Relaxed point defects in Bi4SiSe7 (P-3m1)

Each is one defect in a periodic cell, named by the atoms that it adds and removes. Nearby atoms may have rearranged, and its site needn't be the most stable one. Unless it was free, the lattice is the bulk crystal's, which may come from another functional.

Pb in place of one Bi atom (Bi27PbSe49Si7, atomic moments summing to 0.6 μB), relaxed in r2SCAN+rVV10:
84
Lattice="8.1851 7.0885 0 10.2313 -3.5442 0 2.0463 3.5442 -22.7984" pbc="T T T"
Si 5.745 3.388 -22.674
Si 7.913 6.897 -22.652
Si 12.415 6.931 -22.662
Si 10.184 10.387 -22.655
Se 10.281 0.997 -21.391
Se 3.996 4.532 -21.391
Se 16.363 4.654 -21.34
Se 8.14 4.837 -21.298
Se 12.32 4.897 -21.317
Se 14.19 8.295 -21.337
Se 10.219 8.356 -21.322
Bi 4.03 2.309 -19.264
Bi 8.116 2.349 -19.309
Pb 12.276 2.353 -19.291
Bi 10.154 5.838 -19.32
Bi 6.092 5.905 -19.301
Bi 14.276 5.886 -19.256
Bi 18.424 5.906 -19.275
Se 10.114 3.566 -17.752
Se 12.221 -0.05 -17.677
Se 6.13 3.518 -17.72
Se 14.322 3.588 -17.686
Se 8.102 7.043 -17.723
Se 12.239 7.036 -17.693
Se 16.356 7.153 -17.718
Se 6.168 1.192 -14.916
Se 10.261 1.206 -14.918
Se 14.354 1.197 -14.93
Se 8.212 4.74 -14.909
Se 12.299 4.732 -14.917
Se 16.409 4.751 -14.918
Se 10.257 8.266 -14.914
Bi 4.107 2.378 -13.338
Bi 8.2 2.378 -13.329
Bi 12.295 2.375 -13.333
Bi 6.153 5.924 -13.334
Bi 10.245 5.916 -13.324
Bi 14.338 5.917 -13.333
Bi 18.435 5.921 -13.331
Se 8.191 0.008 -11.386
Se 12.293 0.011 -11.38
Se 10.237 3.548 -11.379
Se 6.141 3.563 -11.387
Se 14.338 3.556 -11.379
Se 8.193 7.108 -11.382
Se 12.291 7.106 -11.388
Bi 2.053 1.193 -9.434
Bi 6.145 1.193 -9.441
Bi 10.24 1.19 -9.439
Bi 14.326 1.191 -9.432
Bi 8.191 4.738 -9.437
Bi 12.28 4.735 -9.447
Bi 16.371 4.736 -9.432
Se 8.179 2.377 -7.856
Se 12.259 2.379 -7.854
Se 10.225 5.915 -7.859
Se 14.305 5.923 -7.856
Se 10.226 -1.173 -7.843
Se 4.092 2.371 -7.848
Se 16.356 2.376 -7.843
Se 8.196 0.021 -5.09
Se 12.368 0.029 -5.076
Se 8.251 7.055 -5.081
Se 4.097 -0.008 -5.031
Se 6.213 3.555 -5.05
Se 10.281 3.59 -5.044
Se 14.298 3.594 -5.05
Bi 2.032 1.192 -3.464
Bi 6.198 1.166 -3.452
Bi 14.323 1.163 -3.476
Bi 8.222 4.722 -3.533
Bi 12.317 4.762 -3.485
Bi 16.396 4.769 -3.476
Bi 10.25 1.17 -3.448
Se 6.313 -1.194 -1.51
Se 10.21 -1.114 -1.525
Se 8.207 2.219 -1.533
Se 12.259 2.267 -1.504
Se 4.06 2.45 -1.492
Se 16.497 2.489 -1.434
Se 10.145 6.054 -1.434
Si 8.24 0.065 -0.277
Si 12.363 0.161 -0.135
Si 14.7 3.596 -0.058

One interstitial Li atom (Bi64LiSe112Si16, charge +1), relaxed in r2SCAN+rVV10:
193
Lattice="16.37 0 0 8.185 14.1768 0 0 0 22.798" pbc="T T T"
Si 10.24 3.56 0.008
Si 14.311 3.561 0.007
Si 8.202 7.091 0.008
Si 12.277 7.089 0.019
Si 16.35 7.093 0.007
Si 10.238 10.616 0.007
Si 14.317 10.615 0.006
Si 18.421 10.635 0.006
Si 22.502 10.637 -0.001
Si 20.463 14.171 -0.002
Se 2.005 1.157 1.45
Se 6.17 1.158 1.45
Se 10.226 1.172 1.473
Se 14.321 1.172 1.475
Se 8.186 4.725 1.463
Se 12.273 4.722 1.471
Se 16.363 4.725 1.463
Se 4.089 4.762 1.45
Se 6.129 8.269 1.472
Se 10.227 8.266 1.471
Se 14.321 8.266 1.47
Se 18.42 8.272 1.472
Se 8.175 11.814 1.474
Se 12.275 11.806 1.463
Se 16.376 11.812 1.471
Se 20.457 11.809 1.471
Bi 4.094 2.362 3.19
Bi 8.191 2.336 3.44
Bi 16.366 2.337 3.441
Bi 6.119 5.922 3.44
Bi 18.439 5.922 3.443
Bi 10.21 13.002 3.441
Bi 14.351 13.004 3.44
Bi 12.278 2.364 3.477
Bi 10.231 5.905 3.481
Bi 14.326 5.904 3.481
Bi 8.188 9.448 3.477
Bi 16.371 9.449 3.477
Bi 12.279 9.453 3.481
Bi 20.466 9.457 3.472
Bi 18.425 12.992 3.47
Bi 22.506 12.992 3.471
Se 4.092 0.038 4.973
Se 2.084 3.516 4.973
Se 6.091 3.513 4.97
Se 10.221 3.537 5.046
Se 14.325 3.537 5.046
Se 4.089 7.084 5.045
Se 8.175 7.079 5.045
Se 16.373 7.079 5.044
Se 10.229 10.633 5.045
Se 14.322 10.635 5.043
Se 8.183 14.171 5.045
Se 16.368 14.171 5.044
Se 12.275 -0.001 5.054
Se 12.276 7.084 5.056
Se 6.14 10.626 5.055
Se 18.41 10.625 5.054
Li 4.086 2.357 6.444
Se 12.277 4.726 7.842
Se 10.229 8.273 7.842
Se 14.326 8.274 7.843
Se 2.091 1.208 7.93
Se 6.095 1.209 7.93
Se 10.222 1.189 7.858
Se 14.332 1.189 7.857
Se 4.091 4.68 7.93
Se 8.184 4.729 7.855
Se 16.37 4.729 7.854
Se 6.137 8.263 7.86
Se 18.416 8.262 7.859
Se 8.193 11.821 7.858
Se 12.278 11.816 7.855
Se 16.361 11.823 7.859
Se 20.461 11.817 7.861
Bi 12.278 2.369 9.435
Bi 10.24 5.914 9.426
Bi 14.316 5.913 9.425
Bi 12.278 9.444 9.425
Bi 20.462 9.448 9.438
Bi 8.188 9.452 9.435
Bi 16.369 9.453 9.434
Bi 18.41 13.002 9.438
Bi 22.515 13.001 9.436
Bi 8.202 2.385 9.456
Bi 16.352 2.384 9.454
Bi 6.163 5.914 9.456
Bi 18.391 5.914 9.457
Bi 10.24 12.972 9.456
Bi 14.316 12.974 9.456
Bi 4.094 2.366 9.69
Se 0.007 0.005 11.389
Se 8.174 0.006 11.391
Se 12.276 0.005 11.384
Se 6.162 3.559 11.436
Se 10.227 3.551 11.384
Se 14.325 3.552 11.384
Se 18.388 3.559 11.435
Se 4.09 7.079 11.391
Se 8.188 7.084 11.385
Se 12.277 7.089 11.377
Se 16.363 7.085 11.386
Se 6.14 10.631 11.384
Se 10.237 10.63 11.385
Se 14.315 10.631 11.385
Se 18.411 10.632 11.385
Se 12.275 14.148 11.434
Bi 10.228 1.175 13.329
Bi 14.321 1.174 13.328
Bi 12.274 4.723 13.334
Bi 6.131 8.27 13.329
Bi 10.229 8.267 13.334
Bi 14.32 8.268 13.334
Bi 18.417 8.272 13.33
Bi 8.178 11.814 13.328
Bi 16.371 11.815 13.33
Bi 20.459 11.812 13.331
Bi 2.029 1.172 13.382
Bi 6.147 1.173 13.38
Bi 4.088 4.737 13.381
Bi 8.195 4.731 13.381
Bi 16.353 4.733 13.379
Bi 12.274 11.797 13.38
Se 4.089 2.36 14.948
Se 8.197 2.36 14.941
Se 12.276 2.361 14.91
Se 16.352 2.361 14.941
Se 6.143 5.916 14.941
Se 10.243 5.912 14.93
Se 14.306 5.911 14.931
Se 18.406 5.918 14.941
Se 8.183 9.448 14.91
Se 12.273 9.434 14.932
Se 16.365 9.448 14.911
Se 20.46 9.452 14.914
Se 10.22 12.98 14.94
Se 14.328 12.981 14.941
Se 18.416 12.993 14.913
Se 22.505 12.992 14.912
Se 12.278 0.004 17.749
Se 22.509 10.639 17.75
Se 4.091 0.003 17.758
Se 8.188 0.003 17.759
Se 16.366 0.004 17.759
Se 14.315 3.549 17.758
Se 6.139 3.551 17.758
Se 10.238 3.551 17.758
Se 18.413 3.552 17.759
Se 8.19 7.1 17.758
Se 12.277 7.093 17.776
Se 16.365 7.099 17.758
Se 20.461 7.099 17.76
Se 10.225 10.631 17.76
Se 14.326 10.631 17.76
Se 18.415 10.638 17.751
Bi 2.052 1.189 19.346
Bi 6.126 1.189 19.346
Bi 10.226 1.189 19.331
Bi 14.321 1.19 19.33
Bi 4.089 4.718 19.348
Bi 8.182 4.727 19.339
Bi 16.363 4.728 19.34
Bi 6.141 8.266 19.332
Bi 18.406 8.267 19.331
Bi 8.188 11.814 19.331
Bi 12.273 11.814 19.339
Bi 16.36 11.813 19.331
Bi 20.459 11.815 19.307
Bi 12.273 4.725 19.353
Bi 10.226 8.27 19.353
Bi 14.321 8.27 19.353
Se 4.093 2.365 21.317
Se 8.187 2.374 21.331
Se 12.278 2.362 21.335
Se 16.368 2.375 21.332
Se 6.147 5.907 21.331
Se 10.23 5.909 21.34
Se 14.324 5.91 21.341
Se 18.408 5.907 21.33
Se 8.182 9.457 21.335
Se 12.277 9.455 21.341
Se 16.373 9.456 21.335
Se 20.466 9.456 21.341
Se 10.239 12.993 21.332
Se 14.317 12.993 21.33
Se 18.42 13.002 21.341
Se 22.503 12.997 21.345
Si 6.194 3.576 22.753
Si 18.354 3.58 22.752
Si 20.46 7.147 22.785
Si 12.277 14.109 22.751
Si 16.419 14.145 22.783
Si 24.509 14.151 22.786

One interstitial Mg atom (Bi28MgSe49Si7, charge +2), loosely relaxed in r2SCAN+rVV10:
85
Lattice="8.185 7.0884 0 10.2313 -3.5442 0 2.0463 3.5442 -22.798" pbc="T T T"
Se 4.036 4.684 -21.408
Se 8.205 4.714 -21.399
Se 12.259 4.726 -21.383
Se 16.341 4.759 -21.396
Se 14.302 8.246 -21.379
Se 10.231 8.297 -21.371
Se 10.234 1.183 -21.328
Bi 6.126 5.885 -19.732
Bi 12.271 2.292 -19.416
Bi 4.022 2.355 -19.386
Bi 8.224 2.385 -19.419
Bi 10.238 5.842 -19.381
Bi 14.353 5.939 -19.359
Bi 18.359 5.944 -19.432
Se 8.088 7.043 -17.862
Se 12.223 -0.02 -17.784
Se 10.22 3.521 -17.786
Se 14.363 3.506 -17.823
Se 6.11 3.617 -17.836
Se 12.242 7.075 -17.787
Se 16.346 7.117 -17.78
Mg 6.132 5.907 -16.356
Se 6.161 1.152 -14.885
Se 10.25 1.19 -14.862
Se 12.257 4.742 -14.88
Se 10.274 8.296 -14.883
Se 14.408 1.242 -14.794
Se 16.4 4.646 -14.814
Se 8.123 4.762 -14.818
Bi 4.132 2.331 -13.274
Bi 8.164 2.315 -13.268
Bi 12.238 2.419 -13.253
Bi 14.284 5.892 -13.284
Bi 18.48 5.928 -13.263
Bi 10.237 5.961 -13.277
Bi 6.145 5.914 -12.976
Se 12.28 -0.004 -11.35
Se 12.274 7.09 -11.373
Se 8.174 0 -11.348
Se 6.14 3.508 -11.284
Se 10.225 3.56 -11.341
Se 14.286 3.568 -11.282
Se 8.217 7.122 -11.273
Bi 10.223 1.18 -9.409
Bi 2.048 1.203 -9.337
Bi 6.144 1.165 -9.331
Bi 14.311 1.179 -9.344
Bi 8.178 4.725 -9.336
Bi 12.243 4.723 -9.328
Bi 16.362 4.734 -9.332
Se 10.222 -1.162 -7.788
Se 8.174 2.346 -7.791
Se 4.086 2.366 -7.768
Se 12.239 2.36 -7.792
Se 16.339 2.362 -7.776
Se 10.202 5.922 -7.766
Se 14.293 5.902 -7.762
Se 4.112 0.011 -5.088
Se 8.214 -0.016 -5.099
Se 12.317 -0.003 -5.092
Se 6.176 3.527 -5.088
Se 10.249 3.541 -5.117
Se 14.369 3.538 -5.093
Se 8.22 7.098 -5.086
Bi 2.069 1.189 -3.511
Bi 6.154 1.181 -3.502
Bi 10.232 1.181 -3.544
Bi 14.348 1.167 -3.515
Bi 8.212 4.725 -3.525
Bi 12.289 4.723 -3.536
Bi 16.38 4.719 -3.518
Se 6.115 -1.228 -1.53
Se 10.242 -1.132 -1.52
Se 16.407 2.337 -1.519
Se 4.132 2.352 -1.533
Se 8.202 2.353 -1.524
Se 12.299 2.367 -1.518
Se 10.26 5.889 -1.524
Si 4.1 -0.058 -0.114
Si 8.323 0.048 -0.094
Si 12.235 0.024 -0.099
Si 6.143 3.544 -0.115
Si 14.228 3.588 -0.104
Si 10.259 3.562 -0.046
Si 8.153 6.975 -0.049

One interstitial Mg atom (Bi28MgSe49Si7), relaxed in r2SCAN+rVV10:
85
Lattice="8.185 7.0884 0 10.2313 -3.5442 0 2.0463 3.5442 -22.798" pbc="T T T"
Si 12.289 0.135 -22.787
Si 12.057 7.388 -22.796
Si 10.437 3.332 -22.727
Si 6.301 3.424 -22.672
Si 14.439 3.626 -22.646
Se 10.34 1.268 -21.31
Se 12.307 4.624 -21.325
Se 8.115 4.668 -21.343
Se 16.238 4.671 -21.309
Se 4.082 4.766 -21.328
Se 10.306 8.358 -21.301
Se 14.298 8.381 -21.32
Bi 4.086 2.386 -19.363
Bi 6.14 5.891 -19.369
Bi 10.267 5.907 -19.392
Bi 8.165 2.393 -19.338
Bi 12.296 2.386 -19.345
Bi 14.322 5.871 -19.337
Bi 18.408 5.914 -19.292
Se 12.198 -0.031 -17.752
Se 10.215 3.587 -17.78
Se 8.193 7.096 -17.802
Se 12.22 7.087 -17.789
Se 16.342 7.082 -17.758
Se 6.146 3.555 -17.739
Se 14.343 3.585 -17.74
Se 6.149 1.159 -15.064
Se 4.09 4.713 -15.059
Se 8.204 4.702 -15.061
Se 12.283 4.729 -15.06
Se 16.404 4.715 -15.053
Se 10.229 8.245 -15.053
Se 10.224 1.166 -15.048
Bi 4.075 2.323 -13.501
Bi 8.191 2.338 -13.468
Bi 12.254 2.38 -13.492
Bi 6.162 5.884 -13.505
Bi 14.323 5.907 -13.483
Bi 18.404 5.884 -13.462
Bi 10.224 5.89 -13.441
Se 8.165 -0.025 -11.536
Se 12.261 0.01 -11.506
Se 6.12 3.511 -11.496
Se 10.215 3.539 -11.528
Se 14.328 3.529 -11.504
Se 8.171 7.053 -11.525
Se 12.262 7.062 -11.545
Mg 14.314 1.166 -10.528
Bi 2.042 1.17 -9.573
Bi 10.175 1.193 -9.555
Bi 6.094 1.108 -9.546
Bi 8.162 4.723 -9.527
Bi 12.261 4.695 -9.543
Bi 16.41 4.702 -9.522
Se 10.234 -1.145 -7.972
Se 8.093 2.323 -7.977
Se 14.329 5.835 -7.961
Se 10.227 5.922 -8.017
Se 4.051 1.866 -7.777
Se 11.825 2.567 -7.762
Bi 14.309 1.17 -7.686
Se 6.56 6.141 -7.718
Se 8.249 0.023 -5.061
Se 6.175 3.52 -5.073
Se 14.328 3.603 -5.065
Se 4.118 -0.016 -5.019
Se 12.256 0.01 -5.038
Se 10.216 3.551 -5.022
Se 8.313 7.154 -5.04
Bi 2.075 1.203 -3.464
Bi 6.16 1.193 -3.478
Bi 10.204 1.207 -3.488
Bi 14.353 1.218 -3.485
Bi 16.405 4.715 -3.475
Bi 8.192 4.727 -3.447
Bi 12.295 4.733 -3.415
Se 6.148 -1.283 -1.481
Se 10.177 -1.249 -1.49
Se 12.414 2.377 -1.494
Se 16.323 2.387 -1.491
Se 4.247 2.456 -1.509
Se 8.139 2.489 -1.478
Se 10.17 5.882 -1.479
Si 6.098 3.411 -0.192
Si 14.244 3.474 -0.227

One interstitial Mg atom (Bi28MgSe49Si7, charge +1, atomic moments summing to 0.6 μB), relaxed in r2SCAN+rVV10:
85
Lattice="8.185 7.0884 0 10.2313 -3.5442 0 2.0463 3.5442 -22.798" pbc="T T T"
Si 12.301 0.165 -22.788
Si 10.428 3.343 -22.759
Si 6.331 3.425 -22.697
Si 14.434 3.624 -22.656
Se 12.3 4.643 -21.351
Se 8.118 4.667 -21.372
Se 4.074 4.775 -21.36
Se 14.305 8.376 -21.354
Se 10.335 1.266 -21.347
Se 16.234 4.67 -21.339
Se 10.301 8.345 -21.333
Bi 4.082 2.382 -19.387
Bi 12.285 2.387 -19.366
Bi 6.138 5.892 -19.369
Bi 10.268 5.913 -19.403
Bi 14.323 5.879 -19.36
Bi 8.163 2.387 -19.343
Bi 18.411 5.912 -19.323
Se 12.2 -0.032 -17.782
Se 6.138 3.549 -17.757
Se 10.213 3.586 -17.796
Se 14.333 3.587 -17.764
Se 8.189 7.1 -17.819
Se 12.22 7.092 -17.808
Se 16.347 7.078 -17.782
Se 6.142 1.139 -15.038
Se 10.224 1.173 -15.034
Se 4.096 4.707 -15.043
Se 8.193 4.697 -15.041
Se 12.288 4.719 -15.04
Se 16.397 4.702 -15.039
Se 10.229 8.251 -15.039
Bi 4.072 2.322 -13.49
Bi 8.205 2.336 -13.467
Bi 12.262 2.362 -13.481
Bi 6.147 5.878 -13.486
Bi 14.308 5.907 -13.466
Bi 18.391 5.861 -13.476
Bi 10.223 5.885 -13.441
Se 8.164 -0.025 -11.507
Se 12.283 0.013 -11.456
Se 10.226 3.535 -11.524
Se 8.166 7.058 -11.518
Se 12.264 7.061 -11.533
Se 6.094 3.528 -11.439
Se 14.322 3.475 -11.433
Mg 14.299 1.137 -10.396
Bi 1.997 1.152 -9.577
Bi 10.173 1.151 -9.568
Bi 6.125 1.13 -9.547
Bi 8.201 4.687 -9.54
Bi 12.28 4.734 -9.534
Bi 16.38 4.716 -9.531
Se 10.222 -1.157 -7.958
Se 8.122 2.324 -7.959
Se 10.227 5.918 -7.982
Se 4.045 1.969 -7.853
Se 14.325 5.852 -7.936
Se 11.88 2.537 -7.811
Se 6.558 6.124 -7.758
Bi 14.339 1.213 -7.351
Se 8.247 0.024 -5.069
Se 6.164 3.536 -5.066
Se 14.338 3.579 -5.066
Se 4.114 -0.008 -5.049
Se 12.254 0.003 -5.027
Se 10.215 3.563 -5.044
Se 8.311 7.159 -5.042
Bi 2.085 1.188 -3.471
Bi 6.148 1.183 -3.509
Bi 10.197 1.225 -3.509
Bi 16.423 4.717 -3.475
Bi 14.353 1.225 -3.399
Bi 8.204 4.743 -3.447
Bi 12.278 4.738 -3.438
Se 6.147 -1.268 -1.503
Se 10.18 -1.236 -1.519
Se 4.249 2.442 -1.514
Se 12.393 2.399 -1.506
Se 16.325 2.391 -1.504
Se 8.145 2.475 -1.502
Se 10.178 5.872 -1.516
Si 6.101 3.389 -0.194
Si 14.231 3.492 -0.228
Si 10.007 3.82 -0.02

One interstitial Cu atom (Bi28CuSe49Si7, charge +1), loosely relaxed in r2SCAN+rVV10:
85
Lattice="8.185 7.0884 0 10.2313 -3.5442 0 2.0463 3.5442 -22.798" pbc="T T T"
Si 16.686 6.861 -22.668
Si 12.414 7.425 -22.737
Si 2.162 3.488 -22.534
Cu 15.377 2.928 -22.275
Se 12.119 4.765 -21.371
Se 10.258 1.024 -21.298
Se 8.215 4.668 -21.319
Se 14.284 8.277 -21.308
Se 10.344 8.398 -21.284
Se 4.044 4.596 -21.183
Se 16.508 4.797 -21.203
Bi 14.351 5.886 -19.392
Bi 12.356 2.338 -19.324
Bi 8.234 2.358 -19.29
Bi 4.142 2.335 -19.226
Bi 6.187 5.872 -19.169
Bi 10.196 5.924 -19.201
Bi 18.482 5.925 -19.228
Se 12.314 0.057 -17.665
Se 6.211 3.523 -17.651
Se 10.212 3.536 -17.722
Se 14.331 3.541 -17.723
Se 12.266 6.999 -17.695
Se 16.322 7.055 -17.744
Se 8.176 7.066 -17.611
Se 6.168 1.154 -14.927
Se 10.256 1.157 -14.93
Se 4.141 4.708 -14.925
Se 8.225 4.701 -14.912
Se 12.307 4.698 -14.929
Se 16.403 4.699 -14.922
Se 10.269 8.25 -14.926
Bi 4.117 2.343 -13.342
Bi 8.204 2.337 -13.337
Bi 12.297 2.34 -13.349
Bi 6.164 5.883 -13.332
Bi 10.251 5.884 -13.339
Bi 14.338 5.884 -13.346
Bi 18.443 5.885 -13.345
Se 8.196 -0.026 -11.395
Se 12.292 -0.02 -11.392
Se 6.149 3.517 -11.386
Se 10.243 3.514 -11.401
Se 14.331 3.516 -11.395
Se 8.205 7.069 -11.388
Se 12.296 7.067 -11.392
Bi 2.06 1.157 -9.448
Bi 6.145 1.152 -9.439
Bi 10.238 1.154 -9.443
Bi 14.336 1.153 -9.436
Bi 8.196 4.701 -9.445
Bi 12.28 4.696 -9.446
Bi 16.378 4.696 -9.447
Se 10.223 -1.21 -7.862
Se 8.18 2.338 -7.856
Se 12.269 2.337 -7.853
Se 6.138 5.884 -7.858
Se 10.22 5.891 -7.865
Se 14.305 5.871 -7.863
Se 4.092 2.34 -7.85
Se 8.181 -0.084 -5.164
Se 10.247 3.603 -5.155
Se 4.054 0.016 -5.092
Se 12.307 -0.018 -5.097
Se 14.355 3.52 -5.079
Se 6.182 3.603 -5.045
Se 8.223 7.125 -5.038
Bi 10.214 1.189 -3.632
Bi 16.322 4.718 -3.551
Bi 6.182 1.158 -3.537
Bi 2.057 1.263 -3.453
Bi 8.235 4.751 -3.523
Bi 12.251 4.79 -3.546
Bi 14.333 1.178 -3.427
Se 10.179 -1.003 -1.56
Se 6.128 -1.126 -1.525
Se 16.36 2.234 -1.481
Se 4.275 2.311 -1.522
Se 8.095 2.328 -1.521
Se 12.115 2.339 -1.546
Se 10.359 5.905 -1.473
Si 11.551 0.416 -0.265
Si 6.205 3.453 -0.226
Si 4.304 -0.128 -0.103
Si 7.992 0.234 -0.039

One interstitial Cu atom (Bi28CuSe49Si7, charge +3), loosely relaxed in r2SCAN+rVV10:
85
Lattice="8.185 7.0884 0 10.2313 -3.5442 0 2.0463 3.5442 -22.798" pbc="T T T"
Si 16.738 6.842 -22.687
Si 12.373 7.503 -22.71
Si 2.151 3.496 -22.515
Cu 15.346 2.914 -22.3
Se 12.178 4.671 -21.366
Se 10.26 0.999 -21.302
Se 8.148 4.662 -21.348
Se 14.27 8.333 -21.299
Se 10.362 8.426 -21.288
Se 4.035 4.638 -21.17
Se 16.485 4.76 -21.233
Bi 14.364 5.877 -19.411
Bi 8.218 2.367 -19.263
Bi 4.151 2.311 -19.174
Bi 12.356 2.325 -19.239
Bi 18.489 5.944 -19.161
Bi 6.17 5.868 -19.111
Bi 10.201 5.915 -19.112
Se 10.207 3.528 -17.671
Se 14.336 3.57 -17.672
Se 12.293 6.991 -17.669
Se 16.299 7.048 -17.736
Se 12.316 0.029 -17.6
Se 6.206 3.513 -17.607
Se 8.195 7.06 -17.57
Se 6.172 1.152 -14.93
Se 10.25 1.156 -14.931
Se 4.139 4.714 -14.928
Se 8.225 4.701 -14.905
Se 12.301 4.7 -14.926
Se 16.409 4.698 -14.922
Se 10.274 8.248 -14.923
Bi 4.122 2.344 -13.341
Bi 8.206 2.335 -13.327
Bi 12.295 2.341 -13.343
Bi 6.167 5.888 -13.323
Bi 10.254 5.884 -13.326
Bi 14.339 5.886 -13.339
Bi 18.444 5.887 -13.334
Se 8.201 -0.033 -11.396
Se 12.299 -0.016 -11.39
Se 6.149 3.517 -11.388
Se 10.243 3.513 -11.4
Se 14.335 3.517 -11.396
Se 8.197 7.075 -11.383
Se 12.3 7.068 -11.395
Bi 2.063 1.158 -9.462
Bi 6.146 1.159 -9.451
Bi 10.24 1.156 -9.451
Bi 8.196 4.702 -9.458
Bi 12.279 4.701 -9.46
Bi 14.34 1.154 -9.443
Bi 16.374 4.698 -9.442
Se 10.231 -1.21 -7.866
Se 4.096 2.335 -7.858
Se 8.183 2.343 -7.865
Se 12.276 2.339 -7.856
Se 6.146 5.884 -7.859
Se 10.221 5.89 -7.877
Se 14.295 5.879 -7.866
Se 8.198 -0.056 -5.219
Se 10.267 3.582 -5.196
Se 3.996 0.019 -5.11
Se 12.317 -0.029 -5.124
Se 14.361 3.539 -5.128
Se 6.192 3.591 -5.096
Se 8.254 7.111 -5.074
Bi 10.231 1.192 -3.68
Bi 6.199 1.169 -3.604
Bi 8.252 4.743 -3.551
Bi 16.332 4.697 -3.647
Bi 12.238 4.807 -3.588
Bi 14.361 1.159 -3.473
Bi 2.055 1.264 -3.469
Se 6.154 -1.115 -1.498
Se 8.076 2.296 -1.546
Se 12.159 2.268 -1.509
Se 16.396 2.256 -1.494
Se 4.269 2.351 -1.537
Se 10.335 5.882 -1.501
Se 10.149 -0.975 -1.427
Si 11.48 0.463 -0.28
Si 6.213 3.474 -0.244
Si 4.326 -0.112 -0.054
Si 7.891 0.217 -0.114

One interstitial Cu atom (Bi28CuSe49Si7, charge -1), loosely relaxed in r2SCAN+rVV10:
85
Lattice="8.185 7.0884 0 10.2313 -3.5442 0 2.0463 3.5442 -22.798" pbc="T T T"
Si 6.118 3.82 -22.768
Si 14.39 3.675 -22.671
Si 12.326 6.908 -22.663
Si 16.214 7.081 -22.591
Cu 12.239 -0.043 -21.386
Se 8.162 4.729 -21.369
Se 12.347 4.764 -21.284
Se 16.3 4.798 -21.302
Se 14.294 8.189 -21.276
Se 10.086 1.214 -21.216
Se 4.168 4.825 -21.214
Se 10.185 8.121 -21.216
Bi 8.167 2.326 -19.253
Bi 4.079 2.373 -19.299
Bi 14.301 5.908 -19.293
Bi 12.2 2.342 -19.218
Bi 6.079 5.917 -19.22
Bi 10.214 5.92 -19.197
Bi 18.387 5.901 -19.218
Se 12.244 -0.016 -17.662
Se 10.15 3.49 -17.653
Se 14.286 3.527 -17.688
Se 6.046 3.575 -17.691
Se 8.198 7.081 -17.651
Se 12.236 7.072 -17.696
Se 16.339 7.1 -17.656
Se 6.162 1.197 -14.912
Se 10.265 1.178 -14.896
Se 14.348 1.195 -14.899
Se 8.203 4.721 -14.91
Se 12.293 4.727 -14.915
Se 16.393 4.728 -14.91
Se 10.257 8.272 -14.901
Bi 4.105 2.369 -13.327
Bi 8.197 2.364 -13.329
Bi 12.284 2.372 -13.311
Bi 6.144 5.91 -13.316
Bi 10.233 5.903 -13.322
Bi 14.328 5.91 -13.333
Bi 18.427 5.902 -13.319
Se 8.179 -0.01 -11.384
Se 12.278 -0.004 -11.382
Se 6.146 3.538 -11.375
Se 10.231 3.546 -11.378
Se 14.338 3.552 -11.386
Se 8.197 7.084 -11.377
Se 12.281 7.091 -11.386
Bi 10.232 1.172 -9.453
Bi 2.048 1.175 -9.441
Bi 6.143 1.177 -9.442
Bi 14.325 1.171 -9.446
Bi 8.178 4.718 -9.43
Bi 12.273 4.72 -9.443
Bi 16.375 4.725 -9.43
Se 4.077 2.356 -7.853
Se 12.256 2.356 -7.871
Se 10.222 5.899 -7.855
Se 14.314 5.892 -7.856
Se 10.225 -1.18 -7.845
Se 8.17 2.356 -7.849
Se 6.11 5.896 -7.848
Se 4.171 -0.022 -5.086
Se 8.224 0.05 -5.058
Se 12.36 0.069 -5.071
Se 6.145 3.529 -5.079
Se 14.31 3.53 -5.054
Se 10.345 3.552 -5.074
Se 8.221 7.093 -5.111
Bi 2.104 1.183 -3.577
Bi 8.197 4.703 -3.55
Bi 10.297 1.178 -3.526
Bi 14.378 1.218 -3.478
Bi 12.283 4.728 -3.479
Bi 16.389 4.762 -3.531
Bi 6.156 1.176 -3.425
Se 10.262 -1.263 -1.597
Se 16.527 2.373 -1.579
Se 10.173 6.009 -1.587
Se 6.205 -1.142 -1.482
Se 4.102 2.322 -1.468
Se 12.288 2.35 -1.457
Se 8.183 2.357 -1.471
Si 8.222 7.116 -0.796
Si 7.927 -0.066 -0.003
Si 6.342 3.456 -0.035
